Relaxed structures from a DFT study of the reaction Cl* + H* → HCl(g) (recombinative desorption) at two top atoms that surface each other across a trough (Si-Cl and Ge-H) on otherwise H-covered Si(110)

They can include metastable forms and reference structures, such as a clean host or a free molecule. Learned potentials proposed many of the starting structures, and made any amorphous part.

A slab (ClGeH23Si59), relaxed in r2SCAN+rVV10 with the first 24 atoms held:
84
Lattice="11.5311 0 0 0 10.8716 0 0 0 22.5" pbc="T T F"
H 0 0.499 6
H 3.844 0.499 6
H 7.687 0.499 6
H 1.922 3.578 6
H 5.766 3.578 6
H 9.609 3.578 6
H 0 5.934 6
H 3.844 5.934 6
H 7.687 5.934 6
H 1.922 9.014 6
H 5.766 9.014 6
H 9.609 9.014 6
Si 0 1.359 7.217
Si 3.844 1.359 7.217
Si 7.687 1.359 7.217
Si 1.922 2.718 7.217
Si 5.766 2.718 7.217
Si 9.609 2.718 7.217
Si 0 6.795 7.217
Si 3.844 6.795 7.217
Si 7.687 6.795 7.217
Si 1.922 8.154 7.217
Si 5.766 8.154 7.217
Si 9.609 8.154 7.217
Si 1.923 4.079 9.129
Si 5.765 4.079 9.131
Si 9.607 4.081 9.127
Si 0 5.433 9.128
Si 3.844 5.437 9.132
Si 7.686 5.436 9.131
Si 1.922 9.513 9.13
Si 5.765 9.511 9.133
Si 9.609 9.513 9.129
Si -0.001 10.87 9.129
Si 3.844 10.87 9.129
Si 7.686 10.87 9.128
Si 3.844 1.361 11.046
Si 7.688 1.364 11.042
Si 11.528 1.369 11.039
Si 1.922 2.721 11.047
Si 9.607 2.726 11.047
Si 0 6.79 11.047
Si 1.92 8.149 11.047
Si 9.61 8.149 11.043
Si 5.766 2.719 11.052
Si 3.843 6.789 11.057
Si 7.687 6.791 11.054
Si 5.765 8.148 11.052
Si 7.69 10.864 12.948
Si 11.528 0.017 12.956
Si 1.92 4.073 12.971
Si 5.767 4.082 12.978
Si 9.608 4.079 12.973
Si 0 5.438 12.973
Si 3.839 5.43 12.979
Si 7.69 5.443 12.985
Si 1.909 9.522 12.954
Si 5.769 9.508 12.969
Si 9.617 9.518 12.952
Si 3.842 10.861 12.954
Si 3.83 1.344 14.869
Si 7.702 1.343 14.866
Si 11.529 1.369 14.879
Si 1.922 2.707 14.884
Si 5.766 2.656 14.851
Si 9.606 2.711 14.882
Ge 3.83 6.829 14.916
Si 7.705 6.822 14.891
Si 11.524 6.817 14.877
Si 1.885 8.188 14.878
Si 5.793 8.169 14.899
Si 9.615 8.168 14.867
H 3.852 0.477 16.087
H 7.684 0.476 16.083
H 11.526 0.485 16.084
H 1.932 3.578 16.098
H 9.595 3.579 16.099
H 7.747 5.97 16.113
H 11.526 5.951 16.095
H 9.622 9.048 16.076
H 1.867 9.072 16.082
H 5.803 9.06 16.099
H 3.786 5.949 16.17
Cl 5.771 3.777 16.618

A slab (GeH22Si59), relaxed in r2SCAN+rVV10 with the first 24 atoms held:
82
Lattice="11.5311 0 0 0 10.8716 0 0 0 22.5" pbc="T T F"
H 0 0.499 6
H 3.844 0.499 6
H 7.687 0.499 6
H 1.922 3.578 6
H 5.766 3.578 6
H 9.609 3.578 6
H 0 5.934 6
H 3.844 5.934 6
H 7.687 5.934 6
H 1.922 9.014 6
H 5.766 9.014 6
H 9.609 9.014 6
Si 0 1.359 7.217
Si 3.844 1.359 7.217
Si 7.687 1.359 7.217
Si 1.922 2.718 7.217
Si 5.766 2.718 7.217
Si 9.609 2.718 7.217
Si 0 6.795 7.217
Si 3.844 6.795 7.217
Si 7.687 6.795 7.217
Si 1.922 8.154 7.217
Si 5.766 8.154 7.217
Si 9.609 8.154 7.217
Si 1.922 4.076 9.13
Si 5.763 4.086 9.119
Si 9.611 4.077 9.131
Si 0 5.437 9.133
Si 3.841 5.437 9.125
Si 7.69 5.437 9.131
Si 1.919 9.513 9.134
Si 5.765 9.511 9.137
Si 9.611 9.513 9.13
Si 0 10.87 9.128
Si 3.843 10.868 9.131
Si 7.688 10.868 9.129
Si 7.694 1.358 11.05
Si 1.917 2.712 11.046
Si 5.769 2.703 11.023
Si 9.617 2.714 11.049
Si 3.835 6.793 11.042
Si 7.688 6.802 11.047
Si 0.003 1.347 11.052
Si 3.84 1.355 11.055
Si -0.001 6.796 11.055
Si 1.922 8.156 11.055
Si 5.759 8.152 11.06
Si 9.608 8.16 11.051
Si 5.755 4.135 12.908
Si 1.928 4.074 12.956
Si 9.614 4.078 12.963
Si 0.006 5.44 12.977
Si 3.83 5.451 12.966
Si 7.705 5.452 12.968
Si 1.924 9.475 13.008
Si 5.764 9.491 13.002
Si 9.614 9.512 12.981
Si 3.843 10.849 12.966
Si 0.012 10.857 12.975
Si 7.677 10.864 12.966
Si 5.734 2.645 14.667
Si 3.811 1.375 14.887
Si 7.681 1.392 14.887
Si 11.523 1.36 14.879
Si 1.897 2.726 14.878
Si 9.613 2.721 14.88
Si 0.021 6.804 14.892
Si 7.7 6.807 14.885
Si 1.987 8.078 14.916
Si 5.748 8.096 14.906
Si 9.626 8.138 14.886
Ge 3.886 6.605 15.053
H 3.901 0.521 16.107
H 7.605 0.532 16.105
H 11.525 0.498 16.1
H 1.912 3.589 16.097
H 9.617 3.588 16.097
H 7.715 5.902 16.076
H 11.511 5.908 16.089
H 1.939 8.988 16.104
H 5.783 8.993 16.103
H 9.62 9.022 16.093

A slab (GeH22Si59), relaxed in r2SCAN+rVV10 with the first 24 atoms held:
82
Lattice="11.5311 0 0 0 10.8716 0 0 0 22.5" pbc="T T F"
H 0 0.499 6
H 3.844 0.499 6
H 7.687 0.499 6
H 1.922 3.578 6
H 5.766 3.578 6
H 9.609 3.578 6
H 0 5.934 6
H 3.844 5.934 6
H 7.687 5.934 6
H 1.922 9.014 6
H 5.766 9.014 6
H 9.609 9.014 6
Si 0 1.359 7.217
Si 3.844 1.359 7.217
Si 7.687 1.359 7.217
Si 1.922 2.718 7.217
Si 5.766 2.718 7.217
Si 9.609 2.718 7.217
Si 0 6.795 7.217
Si 3.844 6.795 7.217
Si 7.687 6.795 7.217
Si 1.922 8.154 7.217
Si 5.766 8.154 7.217
Si 9.609 8.154 7.217
Si 3.844 -0.001 9.133
Si 1.923 4.077 9.13
Si 5.765 4.079 9.125
Si 9.609 4.08 9.128
Si 0.001 5.435 9.13
Si 3.844 5.434 9.126
Si 7.686 5.437 9.13
Si 1.922 9.513 9.133
Si 5.765 9.512 9.134
Si 9.609 9.513 9.129
Si 0 10.87 9.129
Si 7.688 10.871 9.131
Si 7.69 1.363 11.048
Si 11.529 1.359 11.045
Si 1.92 2.714 11.046
Si 5.767 2.717 11.04
Si 9.61 2.722 11.047
Si 3.843 6.794 11.045
Si 7.687 6.797 11.049
Si 11.53 6.794 11.049
Si 9.609 8.154 11.047
Si 3.845 1.358 11.056
Si 1.921 8.151 11.053
Si 5.764 8.154 11.058
Si 7.693 0.008 12.97
Si 11.528 0.004 12.966
Si 1.917 4.07 12.965
Si 5.769 4.082 12.96
Si 9.61 4.079 12.969
Si 0.001 5.438 12.97
Si 3.842 5.417 12.956
Si 7.69 5.441 12.969
Si 1.917 9.511 12.972
Si 5.77 9.52 12.977
Si 9.61 9.513 12.967
Si 3.841 10.869 12.98
Si 5.76 2.691 14.825
Si 3.839 1.378 14.892
Si 7.686 1.381 14.889
Si 11.527 1.367 14.879
Si 1.914 2.714 14.883
Si 9.611 2.717 14.882
Ge 3.851 6.808 14.881
Si 7.7 6.8 14.883
Si 11.524 6.801 14.884
Si 9.612 8.149 14.878
Si 1.897 8.155 14.9
Si 5.798 8.158 14.901
H 3.856 0.507 16.106
H 7.675 0.505 16.099
H 11.525 0.491 16.09
H 1.911 3.597 16.089
H 9.62 3.593 16.093
H 7.702 5.922 16.093
H 11.516 5.926 16.096
H 1.894 9.037 16.105
H 5.798 9.035 16.11
H 9.611 9.024 16.091
